Relaxed point defects in Ta2Mo2C3 (C2/m)

Each is one defect in a periodic cell, named by the atoms that it adds and removes. Nearby atoms may have rearranged, and its site needn't be the most stable one. Unless it was free, the lattice is the bulk crystal's, which may come from another functional.

As in place of one Mo atom (AsC27Mo17Ta18), relaxed in r2SCAN:
63
Lattice="0 -9.2873 0 -6.2353 4.6436 5.2366 -9.1759 0 -5.26" pbc="T T T"
C -9.163 -6.204 -5.245
C -9.163 -3.083 -5.245
Mo -8.116 -6.23 -3.342
Mo -8.116 -3.057 -3.342
As -9.035 0 -2.962
Mo -6.065 -7.733 -1.963
Mo -6.104 -4.644 -1.951
Mo -6.065 -1.554 -1.963
Mo -11.274 -6.192 -1.942
Mo -11.274 -3.095 -1.942
Mo -11.338 0 -1.926
C -2.3 -7.728 -1.315
C -7.406 -6.203 -1.318
C -12.543 -4.644 -1.302
C -2.278 -4.644 -1.278
C -7.406 -3.084 -1.318
C -12.57 -1.567 -1.288
C -2.3 -1.559 -1.315
C -7.303 0 -1.282
C -12.57 1.567 -1.288
Ta -3.733 -6.196 -0.678
Ta -8.876 -4.644 -0.708
Ta -14.002 -3.117 -0.687
Ta -3.733 -3.091 -0.678
Ta -8.838 -1.538 -0.667
Ta -14.022 0 -0.704
Ta -3.742 0 -0.703
Ta -8.838 1.538 -0.667
Ta -14.002 3.117 -0.687
C -5.115 -7.735 0.009
C -10.264 -6.193 -0.036
C -5.126 -4.644 -0.001
C -10.264 -3.094 -0.036
C -5.115 -1.552 0.009
C -10.24 0 -0.006
Ta -1.404 -7.743 0.626
Ta -6.528 -6.19 0.633
Ta -6.528 -3.097 0.633
Ta -11.649 -1.526 0.65
Ta -1.404 -1.544 0.626
Ta -11.649 1.526 0.65
Ta -11.704 -4.644 0.688
Ta -1.384 -4.644 0.671
Ta -6.48 0 0.709
C -7.988 -4.644 1.232
C -2.836 -6.191 1.279
C -13.08 -3.092 1.268
C -2.836 -3.096 1.279
C -7.95 -1.539 1.277
C -13.149 0 1.264
C -2.879 0 1.262
C -7.95 1.539 1.277
C -13.08 3.092 1.268
Mo -4.109 -4.644 1.92
Mo -9.262 -3.079 1.889
Mo -4.133 -1.553 1.938
Mo -9.258 0 1.922
Mo -4.133 1.553 1.938
Mo -9.262 3.079 1.889
Mo -7.303 -4.644 3.256
Mo -7.22 -1.539 3.308
Mo -7.22 1.539 3.308
C -6.244 -4.644 5.125
